Relaxed structures: F-43m GaP(110) on Fm-3m GeTe(100)

5 cells of GaP(110) on 6 of GeTe(100), with [1-11] along [01-3]; the film is strained by +3.8% and −2.2% in the plane and −0.9% along its normal. The learned potential PET-MAD placed the film on the substrate, for up to three pairs of terminations. DFT then relaxed up to 6 Å on each side of the interface, with the rest of the substrate held and the rest of the film rigid, and the same atoms of each slab alone.

The strained slab of F-43m GaP(110) alone (50 Ga and 50 P atoms), relaxed in r2SCAN+rVV10:
100
Lattice="4.2036 8.4071 0 -8.4071 8.4071 0 0 0 30.72" pbc="T T F"
P -0.009 2.032 6.619
P -2.532 7.077 6.619
P 0.831 8.758 6.618
P -5.054 12.12 6.617
P -1.691 13.803 6.619
Ga -2.213 2.238 7.227
Ga 1.148 3.918 7.227
Ga -4.736 7.284 7.227
Ga -1.373 8.964 7.226
Ga -3.896 14.007 7.226
Ga -1.965 5.943 8.629
Ga 1.399 7.624 8.629
Ga -7.849 9.304 8.63
Ga -4.486 10.987 8.629
Ga -1.123 12.669 8.63
P -3.014 3.836 8.711
P 0.348 5.518 8.711
P -5.536 8.881 8.712
P -2.173 10.563 8.711
P -4.695 15.606 8.711
P -0.059 2.128 10.59
Ga -2.378 2.564 10.623
Ga 0.985 4.246 10.623
P -2.581 7.173 10.59
Ga -4.9 7.609 10.623
P 0.781 8.854 10.59
Ga -1.537 9.29 10.623
P -5.104 12.217 10.59
P -1.741 13.899 10.59
Ga -4.06 14.334 10.623
P -3.012 3.827 12.504
P 0.351 5.509 12.504
Ga -1.966 5.937 12.505
Ga 1.397 7.619 12.505
P -5.534 8.872 12.504
Ga -7.851 9.3 12.505
P -2.172 10.553 12.504
Ga -4.488 10.982 12.505
Ga -1.125 12.663 12.505
P -4.694 15.597 12.504
P -0.07 2.146 14.409
Ga -2.386 2.574 14.409
Ga 0.977 4.256 14.409
P -2.592 7.19 14.409
Ga -4.908 7.619 14.409
P 0.771 8.872 14.409
Ga -1.546 9.3 14.409
P -5.114 12.235 14.409
P -1.751 13.916 14.409
Ga -4.068 14.344 14.409
P -3.012 3.827 16.313
P 0.351 5.509 16.313
Ga -1.966 5.937 16.314
Ga 1.397 7.619 16.314
P -5.534 8.872 16.313
Ga -7.851 9.3 16.314
P -2.172 10.553 16.313
Ga -4.488 10.982 16.314
Ga -1.125 12.663 16.314
P -4.694 15.597 16.313
P -0.07 2.146 18.218
Ga -2.386 2.574 18.218
Ga 0.977 4.256 18.218
P -2.592 7.19 18.218
Ga -4.908 7.619 18.218
P 0.771 8.872 18.218
Ga -1.546 9.3 18.218
P -5.114 12.235 18.218
P -1.751 13.916 18.218
Ga -4.068 14.344 18.218
P -3.002 3.809 20.132
P 0.361 5.491 20.132
Ga -1.958 5.928 20.099
Ga 1.405 7.609 20.099
P -5.524 8.854 20.132
Ga -7.843 9.291 20.099
P -2.161 10.535 20.132
Ga -4.48 10.972 20.099
Ga -1.117 12.654 20.099
P -4.683 15.579 20.132
P -0.072 2.156 22.012
P -2.594 7.2 22.012
P 0.768 8.882 22.012
P -5.117 12.245 22.012
P -1.754 13.926 22.012
Ga -2.385 2.58 22.093
Ga 0.978 4.261 22.093
Ga -4.907 7.624 22.093
Ga -1.544 9.305 22.093
Ga -4.066 14.35 22.093
Ga -1.794 5.601 23.495
Ga 1.569 7.282 23.495
Ga -7.678 8.964 23.495
Ga -4.316 10.645 23.495
Ga -0.953 12.326 23.495
P -2.952 3.713 24.103
P 0.411 5.395 24.103
P -5.474 8.758 24.103
P -2.111 10.439 24.103
P -4.633 15.483 24.103
